Relaxed structures: P-3m1 Sc2C(0001) on P-3m1 PtSe2(0001)

9 cells of Sc2C(0001) on 7 of PtSe2(0001), with [2-1-10] along [5-4-10]; the film is strained by −1.0% and −1.0% in the plane and +0.4% along its normal. The learned potential PET-MAD placed the film on the substrate, for up to three pairs of terminations. DFT then relaxed up to 6 Å on each side of the interface, with the rest of the substrate held and the rest of the film rigid, and the same atoms of each slab alone.

The interface (27 C, 21 Pt, 54 Sc and 42 Se atoms), relaxed in r2SCAN+rVV10:
144
Lattice="-1.8651 9.6915 0 -7.4606 -6.461 0 0 0 43.2" pbc="T T F"
Se -7.455 -2.155 7.198
Se -3.725 -2.155 7.198
Se -5.59 1.076 7.198
Se -1.86 1.076 7.198
Se -7.455 4.306 7.198
Se -3.725 4.306 7.198
Se -1.86 7.537 7.198
Pt -5.59 -3.232 8.503
Pt -7.455 -0.001 8.503
Pt -3.725 -0.001 8.503
Pt -9.32 3.23 8.503
Pt -5.59 3.23 8.503
Pt -1.86 3.229 8.503
Pt -3.725 6.46 8.503
Se -7.458 -4.309 9.789
Se -5.593 -1.078 9.789
Se -1.863 -1.078 9.789
Se -7.458 2.153 9.789
Se -3.728 2.153 9.789
Se -5.593 5.383 9.789
Se -1.863 5.383 9.789
Se -7.461 -2.154 12.489
Se -3.73 -2.154 12.489
Se -5.595 1.077 12.489
Se -1.865 1.077 12.489
Se -7.461 4.307 12.489
Se -3.73 4.307 12.489
Se -1.865 7.538 12.489
Pt -5.595 -3.231 13.792
Pt -7.461 0 13.792
Pt -3.73 0 13.792
Pt 0 0 13.792
Pt -5.595 3.231 13.792
Pt -1.865 3.231 13.792
Pt -3.73 6.461 13.792
Se -7.461 -4.307 15.094
Se -5.595 -1.077 15.094
Se -1.865 -1.077 15.094
Se -7.461 2.154 15.094
Se -3.73 2.154 15.094
Se -5.595 5.384 15.094
Se -1.865 5.384 15.094
Se -1.875 7.519 17.369
Se -3.732 -2.192 17.605
Se -7.425 -2.089 17.617
Se -5.612 0.988 17.6
Se -1.753 1.114 17.593
Se -7.524 4.334 17.649
Se -3.83 4.346 17.576
Pt -7.524 0.004 18.841
Pt -3.637 -0.01 18.799
Pt -9.288 3.167 18.828
Pt -5.655 3.178 18.835
Pt -1.891 3.324 18.793
Pt -3.742 6.506 18.81
Pt -5.601 -3.193 18.952
Se -3.709 2.15 20.061
Se -1.696 -1.102 20.306
Se -7.514 2.027 20.332
Se -1.996 5.516 20.294
Se -7.543 -3.846 20.525
Se -5.211 -1.13 20.513
Se -5.868 5.159 20.505
Sc -5.573 -3.138 22.404
Sc -3.16 -0.972 22.527
Sc -6.24 0.137 22.537
Sc -6.776 3.378 22.532
Sc -1.187 4.339 22.541
Sc -4.27 5.506 22.527
Sc -1.846 7.631 22.522
Sc -0.603 1.115 22.555
Sc -3.705 2.256 22.672
C -6.192 -4.941 23.718
C -3.697 -2.771 23.706
C -6.818 -1.692 23.711
C -1.234 -0.646 23.759
C -4.363 0.471 23.759
C -7.452 1.555 23.767
C -1.831 2.576 23.768
C -4.922 3.715 23.76
C -2.435 5.846 23.761
Sc -7.406 -3.504 24.97
Sc -4.971 -1.357 24.961
Sc -8.051 -0.259 24.974
Sc -2.466 0.775 25.016
Sc -5.607 1.913 25.014
Sc -8.687 2.97 24.977
Sc -3.053 4.066 25.014
Sc -6.193 5.153 24.961
Sc -3.712 7.265 24.971
Sc -5.594 -3.07 28.156
Sc -3.107 -0.917 28.156
Sc -6.216 0.16 28.156
Sc -0.62 1.237 28.156
Sc -3.729 2.314 28.156
Sc -6.837 3.391 28.156
Sc -1.242 4.468 28.156
Sc -4.351 5.544 28.156
Sc -1.864 7.698 28.156
C -6.215 -4.866 29.398
C -3.728 -2.713 29.398
C -6.837 -1.636 29.398
C -1.242 -0.559 29.398
C -4.35 0.518 29.398
C -7.459 1.595 29.398
C -1.863 2.672 29.398
C -4.972 3.748 29.398
C -2.485 5.902 29.398
Sc -7.459 -3.431 30.638
Sc -4.972 -1.277 30.638
Sc -8.081 -0.2 30.638
Sc -2.486 0.877 30.638
Sc -5.594 1.953 30.638
Sc -8.703 3.03 30.638
Sc -3.107 4.107 30.638
Sc -6.216 5.184 30.638
Sc -3.729 7.338 30.638
Sc -5.584 -3.075 33.668
Sc -3.097 -0.922 33.668
Sc -6.206 0.155 33.668
Sc -0.611 1.232 33.668
Sc -3.719 2.309 33.668
Sc -6.828 3.386 33.668
Sc -1.232 4.463 33.668
Sc -4.341 5.539 33.668
Sc -1.854 7.693 33.668
C -6.208 -4.872 34.941
C -3.721 -2.719 34.941
C -6.829 -1.642 34.941
C -1.234 -0.565 34.941
C -4.343 0.512 34.941
C -7.451 1.589 34.941
C -1.856 2.666 34.941
C -4.964 3.742 34.941
C -2.478 5.896 34.941
Sc -7.451 -3.437 36.12
Sc -4.965 -1.284 36.12
Sc -8.073 -0.207 36.12
Sc -2.478 0.87 36.12
Sc -5.586 1.947 36.12
Sc -8.695 3.024 36.12
Sc -3.099 4.101 36.12
Sc -6.208 5.178 36.12
Sc -3.721 7.331 36.12

The strained slab of P-3m1 Sc2C(0001) alone (27 C and 54 Sc atoms), relaxed in r2SCAN+rVV10:
81
Lattice="-1.8651 9.6915 0 -7.4606 -6.461 0 0 0 26.88" pbc="T T F"
Sc -5.576 -3.139 6.655
Sc -3.089 -0.985 6.655
Sc -6.198 0.091 6.655
Sc -0.602 1.169 6.655
Sc -3.711 2.245 6.655
Sc -6.819 3.322 6.655
Sc -1.224 4.399 6.655
Sc -4.333 5.476 6.655
Sc -1.846 7.629 6.655
C -6.2 -4.941 7.772
C -3.713 -2.787 7.772
C -6.822 -1.71 7.772
C -1.226 -0.633 7.772
C -4.335 0.443 7.773
C -7.443 1.52 7.772
C -1.848 2.597 7.773
C -4.957 3.674 7.773
C -2.47 5.828 7.773
Sc -7.442 -3.5 9.091
Sc -4.955 -1.346 9.091
Sc -8.064 -0.269 9.091
Sc -2.468 0.807 9.091
Sc -5.577 1.884 9.091
Sc -8.685 2.961 9.091
Sc -3.09 4.038 9.091
Sc -6.199 5.115 9.091
Sc -3.712 7.269 9.091
Sc -5.572 -3.068 12.201
Sc -3.086 -0.914 12.201
Sc -6.194 0.163 12.201
Sc -0.599 1.24 12.201
Sc -3.707 2.316 12.201
Sc -6.816 3.393 12.201
Sc -1.22 4.47 12.201
Sc -4.329 5.547 12.201
Sc -1.842 7.7 12.201
C -6.194 -4.864 13.443
C -3.707 -2.71 13.443
C -6.815 -1.633 13.443
C -1.22 -0.557 13.443
C -4.329 0.52 13.443
C -7.437 1.597 13.443
C -1.842 2.674 13.443
C -4.95 3.751 13.443
C -2.464 5.905 13.443
Sc -7.438 -3.428 14.682
Sc -4.951 -1.275 14.682
Sc -8.059 -0.198 14.682
Sc -2.464 0.879 14.682
Sc -5.573 1.956 14.682
Sc -8.681 3.033 14.682
Sc -3.086 4.11 14.682
Sc -6.194 5.187 14.682
Sc -3.707 7.34 14.682
Sc -5.563 -3.073 17.712
Sc -3.076 -0.919 17.712
Sc -6.184 0.158 17.712
Sc -0.589 1.234 17.712
Sc -3.698 2.311 17.712
Sc -6.806 3.388 17.712
Sc -1.211 4.465 17.712
Sc -4.319 5.542 17.712
Sc -1.832 7.696 17.712
C -6.186 -4.87 18.985
C -3.699 -2.716 18.985
C -6.808 -1.639 18.985
C -1.213 -0.562 18.985
C -4.321 0.514 18.985
C -7.43 1.591 18.985
C -1.834 2.668 18.985
C -4.943 3.745 18.985
C -2.456 5.899 18.985
Sc -7.43 -3.435 20.165
Sc -4.943 -1.281 20.165
Sc -8.052 -0.204 20.165
Sc -2.456 0.873 20.165
Sc -5.565 1.949 20.165
Sc -8.673 3.026 20.165
Sc -3.078 4.103 20.165
Sc -6.186 5.18 20.165
Sc -3.7 7.334 20.165
